Relaxed crystal structures

MoNi15Si24 (P3m1), relaxed in r2SCAN:
{"group": "P3m1", "cell": {"a": 7.333, "c": 11.255}, "sites": [["Mo", "1a", 0, 0, 0], ["Ni", "1a", 0, 0, 0.217], ["Ni", "1b", "1/3", "2/3", 0.497], ["Ni", "1b", "1/3", "2/3", 0.7096], ["Ni", "3d", 0.5001, 0.4999, 0.9983], ["Ni", "3d", 0.5007, 0.4993, 0.2155], ["Ni", "3d", 0.8295, 0.1705, 0.7058], ["Ni", "3d", 0.8343, 0.1657, 0.4964], ["Si", "1a", 0, 0, 0.4198], ["Si", "1a", 0, 0, 0.7831], ["Si", "1b", "1/3", "2/3", 0.2913], ["Si", "1b", "1/3", "2/3", 0.9157], ["Si", "1c", "2/3", "1/3", 0.1078], ["Si", "1c", "2/3", "1/3", 0.5924], ["Si", "3d", 0.166, 0.834, 0.6046], ["Si", "3d", 0.1729, 0.8271, 0.1235], ["Si", "3d", 0.4985, 0.5015, 0.7878], ["Si", "3d", 0.5008, 0.4992, 0.4211], ["Si", "3d", 0.8281, 0.1719, 0.9088], ["Si", "3d", 0.8334, 0.1666, 0.2929]]}

CrNi15Si24 (P3m1), relaxed in r2SCAN:
{"group": "P3m1", "cell": {"a": 7.322, "c": 11.186}, "sites": [["Cr", "1a", 0, 0, 0], ["Ni", "1a", 0, 0, 0.2105], ["Ni", "1b", "1/3", "2/3", 0.4939], ["Ni", "1b", "1/3", "2/3", 0.7074], ["Ni", "3d", 0.5003, 0.4997, 0.2117], ["Ni", "3d", 0.4999, 0.5001, 0.9957], ["Ni", "3d", 0.8312, 0.1688, 0.7051], ["Ni", "3d", 0.8342, 0.1658, 0.4941], ["Si", "1a", 0, 0, 0.4161], ["Si", "1a", 0, 0, 0.7854], ["Si", "1b", "1/3", "2/3", 0.288], ["Si", "1b", "1/3", "2/3", 0.9139], ["Si", "1c", "2/3", "1/3", 0.1049], ["Si", "1c", "2/3", "1/3", 0.5933], ["Si", "3d", 0.1664, 0.8336, 0.6015], ["Si", "3d", 0.1713, 0.8287, 0.1159], ["Si", "3d", 0.4991, 0.5009, 0.7866], ["Si", "3d", 0.5007, 0.4993, 0.4179], ["Si", "3d", 0.8305, 0.1695, 0.9093], ["Si", "3d", 0.8336, 0.1664, 0.2889]]}

Ni15BeSi24 (P3m1), relaxed in r2SCAN:
{"group": "P3m1", "cell": {"a": 7.328, "c": 11.009}, "sites": [["Ni", "1a", 0, 0, 0], ["Ni", "1a", 0, 0, 0.2144], ["Ni", "1b", "1/3", "2/3", 0.5112], ["Ni", "3d", 0.4988, 0.5012, 0.2146], ["Ni", "3d", 0.4989, 0.5011, 0.9995], ["Ni", "3d", 0.8331, 0.1669, 0.4979], ["Ni", "3d", 0.8342, 0.1658, 0.7133], ["Be", "1b", "1/3", "2/3", 0.7066], ["Si", "1a", 0, 0, 0.4219], ["Si", "1a", 0, 0, 0.7935], ["Si", "1b", "1/3", "2/3", 0.2958], ["Si", "1b", "1/3", "2/3", 0.9133], ["Si", "1c", "2/3", "1/3", 0.1111], ["Si", "1c", "2/3", "1/3", 0.6038], ["Si", "3d", 0.1616, 0.8384, 0.6005], ["Si", "3d", 0.1661, 0.8339, 0.1079], ["Si", "3d", 0.4991, 0.5009, 0.423], ["Si", "3d", 0.5013, 0.4987, 0.7919], ["Si", "3d", 0.8329, 0.1671, 0.2908], ["Si", "3d", 0.8332, 0.1668, 0.9221]]}

Ni15Si24Bi (P3m1), relaxed in r2SCAN:
{"group": "P3m1", "cell": {"a": 7.459, "c": 11.143}, "sites": [["Ni", "1a", 0, 0, 0], ["Ni", "1a", 0, 0, 0.2137], ["Ni", "1b", "1/3", "2/3", 0.4998], ["Ni", "3d", 0.4974, 0.5026, 0.2133], ["Ni", "3d", 0.5057, 0.4943, 0.9998], ["Ni", "3d", 0.8309, 0.1691, 0.488], ["Ni", "3d", 0.837, 0.163, 0.7066], ["Si", "1a", 0, 0, 0.4144], ["Si", "1a", 0, 0, 0.7915], ["Si", "1b", "1/3", "2/3", 0.292], ["Si", "1b", "1/3", "2/3", 0.984], ["Si", "1c", "2/3", "1/3", 0.1221], ["Si", "1c", "2/3", "1/3", 0.5936], ["Si", "3d", 0.1522, 0.8478, 0.571], ["Si", "3d", 0.1624, 0.8376, 0.112], ["Si", "3d", 0.499, 0.501, 0.4183], ["Si", "3d", 0.5272, 0.4728, 0.7974], ["Si", "3d", 0.8311, 0.1689, 0.2828], ["Si", "3d", 0.8384, 0.1616, 0.9228], ["Bi", "1b", "1/3", "2/3", 0.7248]]}

NbNi15Si24 (P3m1), relaxed in r2SCAN:
{"group": "P3m1", "cell": {"a": 7.348, "c": 11.308}, "sites": [["Nb", "1a", 0, 0, 0], ["Ni", "1a", 0, 0, 0.216], ["Ni", "1b", "1/3", "2/3", 0.4945], ["Ni", "1b", "1/3", "2/3", 0.707], ["Ni", "3d", 0.4995, 0.5005, 0.9967], ["Ni", "3d", 0.5011, 0.4989, 0.2156], ["Ni", "3d", 0.8288, 0.1712, 0.7021], ["Ni", "3d", 0.8346, 0.1654, 0.4939], ["Si", "1a", 0, 0, 0.4185], ["Si", "1a", 0, 0, 0.7769], ["Si", "1b", "1/3", "2/3", 0.2905], ["Si", "1b", "1/3", "2/3", 0.9119], ["Si", "1c", "2/3", "1/3", 0.1098], ["Si", "1c", "2/3", "1/3", 0.5874], ["Si", "3d", 0.1662, 0.8338, 0.6016], ["Si", "3d", 0.1754, 0.8246, 0.1286], ["Si", "3d", 0.4979, 0.5021, 0.784], ["Si", "3d", 0.5011, 0.4989, 0.4201], ["Si", "3d", 0.8237, 0.1763, 0.9031], ["Si", "3d", 0.8337, 0.1663, 0.2914]]}

TaNi15Si24 (P3m1), relaxed in r2SCAN:
{"group": "P3m1", "cell": {"a": 7.351, "c": 11.298}, "sites": [["Ta", "1a", 0, 0, 0], ["Ni", "1a", 0, 0, 0.2152], ["Ni", "1b", "1/3", "2/3", 0.4943], ["Ni", "1b", "1/3", "2/3", 0.707], ["Ni", "3d", 0.4994, 0.5006, 0.9965], ["Ni", "3d", 0.501, 0.499, 0.2152], ["Ni", "3d", 0.8287, 0.1713, 0.7022], ["Ni", "3d", 0.8346, 0.1654, 0.4937], ["Si", "1a", 0, 0, 0.4183], ["Si", "1a", 0, 0, 0.7762], ["Si", "1b", "1/3", "2/3", 0.2903], ["Si", "1b", "1/3", "2/3", 0.912], ["Si", "1c", "2/3", "1/3", 0.1091], ["Si", "1c", "2/3", "1/3", 0.5874], ["Si", "3d", 0.1663, 0.8337, 0.6016], ["Si", "3d", 0.1754, 0.8246, 0.1274], ["Si", "3d", 0.4978, 0.5022, 0.7841], ["Si", "3d", 0.5011, 0.4989, 0.4199], ["Si", "3d", 0.8235, 0.1765, 0.9035], ["Si", "3d", 0.8337, 0.1663, 0.2911]]}

TiNi15Si24 (P3m1), relaxed in r2SCAN:
{"group": "P3m1", "cell": {"a": 7.34, "c": 11.275}, "sites": [["Ti", "1a", 0, 0, 0], ["Ni", "1a", 0, 0, 0.2091], ["Ni", "1b", "1/3", "2/3", 0.4904], ["Ni", "1b", "1/3", "2/3", 0.7034], ["Ni", "3d", 0.4992, 0.5008, 0.9932], ["Ni", "3d", 0.5012, 0.4988, 0.2119], ["Ni", "3d", 0.8297, 0.1703, 0.699], ["Ni", "3d", 0.8347, 0.1653, 0.4902], ["Si", "1a", 0, 0, 0.414], ["Si", "1a", 0, 0, 0.7778], ["Si", "1b", "1/3", "2/3", 0.2863], ["Si", "1b", "1/3", "2/3", 0.9083], ["Si", "1c", "2/3", "1/3", 0.1064], ["Si", "1c", "2/3", "1/3", 0.5845], ["Si", "3d", 0.1664, 0.8336, 0.5969], ["Si", "3d", 0.1753, 0.8247, 0.1245], ["Si", "3d", 0.4983, 0.5017, 0.7813], ["Si", "3d", 0.5011, 0.4989, 0.4165], ["Si", "3d", 0.8257, 0.1743, 0.9002], ["Si", "3d", 0.834, 0.166, 0.2868]]}

Ni15CuSi24 (P3m1), relaxed in r2SCAN:
{"group": "P3m1", "cell": {"a": 7.334, "c": 11.068}, "sites": [["Ni", "1a", 0, 0, 0], ["Ni", "1a", 0, 0, 0.214], ["Ni", "1b", "1/3", "2/3", 0.4997], ["Ni", "3d", 0.4996, 0.5004, 0.2135], ["Ni", "3d", 0.5002, 0.4998, 0.9998], ["Ni", "3d", 0.8328, 0.1672, 0.498], ["Ni", "3d", 0.8341, 0.1659, 0.7128], ["Cu", "1b", "1/3", "2/3", 0.7107], ["Si", "1a", 0, 0, 0.4209], ["Si", "1a", 0, 0, 0.7929], ["Si", "1b", "1/3", "2/3", 0.2918], ["Si", "1b", "1/3", "2/3", 0.9228], ["Si", "1c", "2/3", "1/3", 0.1086], ["Si", "1c", "2/3", "1/3", 0.6045], ["Si", "3d", 0.1629, 0.8371, 0.5987], ["Si", "3d", 0.1664, 0.8336, 0.1075], ["Si", "3d", 0.4997, 0.5003, 0.4206], ["Si", "3d", 0.5037, 0.4963, 0.7941], ["Si", "3d", 0.833, 0.167, 0.2908], ["Si", "3d", 0.8339, 0.1661, 0.9217]]}

Ni15ZnSi24 (P3m1), relaxed in r2SCAN:
{"group": "P3m1", "cell": {"a": 7.358, "c": 11.084}, "sites": [["Ni", "1a", 0, 0, 0], ["Ni", "1a", 0, 0, 0.214], ["Ni", "1b", "1/3", "2/3", 0.5], ["Ni", "3d", 0.499, 0.501, 0.2133], ["Ni", "3d", 0.5007, 0.4993, 0.0002], ["Ni", "3d", 0.8321, 0.1679, 0.4953], ["Ni", "3d", 0.8349, 0.1651, 0.7115], ["Zn", "1b", "1/3", "2/3", 0.7075], ["Si", "1a", 0, 0, 0.4196], ["Si", "1a", 0, 0, 0.7931], ["Si", "1b", "1/3", "2/3", 0.2913], ["Si", "1b", "1/3", "2/3", 0.9262], ["Si", "1c", "2/3", "1/3", 0.1123], ["Si", "1c", "2/3", "1/3", 0.6024], ["Si", "3d", 0.1588, 0.8412, 0.5896], ["Si", "3d", 0.1661, 0.8339, 0.1081], ["Si", "3d", 0.4994, 0.5006, 0.4197], ["Si", "3d", 0.508, 0.492, 0.7962], ["Si", "3d", 0.8326, 0.1674, 0.2886], ["Si", "3d", 0.8346, 0.1654, 0.922]]}
